Relaxed point defects in N3Ti4In2 (R-3m)

Each is one defect in a periodic cell, named by the atoms that it adds and removes. Nearby atoms may have rearranged, and its site needn't be the most stable one. Unless it was free, the lattice is the bulk crystal's, which may come from another functional.

One In vacancy (In23N36Ti48), relaxed in LDA:
107
Lattice="-9.019 -5.2071 0 0 10.4143 0 4.5095 -0.8679 -14.42" pbc="T T T"
Ti -4.508 -4.34 -13.208
Ti -3.007 -1.736 -13.21
Ti 0 -1.733 -13.209
Ti -4.512 0.868 -13.209
Ti -1.508 0.867 -13.215
Ti 1.508 0.866 -13.215
Ti -3.011 3.467 -13.215
Ti -0.001 3.472 -13.219
Ti 3.01 3.468 -13.214
Ti -1.502 6.081 -13.215
Ti 1.501 6.081 -13.215
Ti 3.006 8.678 -13.212
N -4.511 -2.605 -12.015
N -1.502 -2.604 -12.015
N -3.007 0.002 -12.015
N 0 0.008 -12.01
N 3.007 0.001 -12.015
N -4.509 2.603 -12.016
N -1.509 2.6 -12.029
N 1.509 2.6 -12.028
N -3 5.203 -12.009
N 0 5.214 -12.029
N 2.999 5.204 -12.01
N 1.501 7.811 -12.016
Ti -3.009 -3.466 -10.951
Ti -4.504 -0.868 -10.951
Ti -1.506 -0.873 -10.951
Ti 1.506 -0.873 -10.951
Ti -3 1.74 -10.951
Ti -0.001 1.734 -10.984
Ti 2.999 1.74 -10.951
Ti -4.516 4.338 -10.951
Ti -1.504 4.34 -10.984
Ti 1.503 4.34 -10.985
Ti 0 6.935 -10.951
Ti 3.008 6.949 -10.951
In -4.514 -4.336 -8.621
In -6.132 -1.735 -8.633
In -3.006 -1.735 -8.616
In 0 -1.741 -8.622
In -4.504 0.871 -8.622
In -1.443 0.971 -8.633
In 1.443 0.973 -8.634
In -6.013 3.472 -8.616
In -2.886 3.472 -8.633
In -1.442 5.971 -8.633
In 1.445 5.972 -8.633
In -6.026 -1.731 -5.832
In -3.007 -1.736 -5.83
In -4.509 0.868 -5.828
In -1.494 0.878 -5.832
In 1.492 0.878 -5.833
In -6.013 3.472 -5.829
In -2.994 3.476 -5.832
In 0 3.472 -5.754
In -4.511 6.076 -5.827
In -1.5 6.061 -5.833
In 1.5 6.062 -5.832
In -0.001 8.678 -5.828
Ti -7.513 -2.605 -3.469
Ti -4.511 -2.602 -3.489
Ti -6.015 -0.001 -3.488
Ti -3.005 0.002 -3.49
Ti 0 0.003 -3.488
Ti -7.517 2.602 -3.489
Ti -4.508 2.603 -3.488
Ti -1.505 2.602 -3.469
Ti -6.014 5.21 -3.488
Ti -3.004 5.207 -3.486
Ti 0 5.211 -3.469
Ti -1.502 7.809 -3.49
N -6.011 -3.472 -2.416
N -7.515 -0.867 -2.411
N -4.509 -0.866 -2.423
N -1.503 -0.868 -2.424
N -6.012 1.736 -2.424
N -3.009 1.734 -2.416
N 0 1.735 -2.411
N -7.517 4.339 -2.424
N -4.51 4.34 -2.425
N -1.503 4.341 -2.412
N -3.007 6.944 -2.424
N 0 6.946 -2.415
Ti -7.516 -4.342 -1.221
Ti -6.01 -1.734 -1.221
Ti -3.006 -1.735 -1.226
Ti -7.513 0.869 -1.221
Ti -4.509 0.868 -1.226
Ti -1.503 0.865 -1.221
Ti -6.013 3.472 -1.229
Ti -3.009 3.473 -1.223
Ti 0.001 3.472 -1.217
Ti -4.509 6.075 -1.228
Ti -1.505 6.077 -1.221
Ti 0 8.679 -1.226
N -7.516 -2.603 -0.007
N -4.508 -2.6 -0.011
N -6.012 -0.002 -0.009
N -3.007 -0.003 -0.01
N -0.002 0.001 -0.009
N -7.518 2.604 -0.011
N -4.511 2.602 -0.013
N -1.502 2.601 -0.008
N -6.014 5.207 -0.013
N -3.005 5.209 -0.012
N 0.002 5.21 -0.007
N -1.502 7.813 -0.01
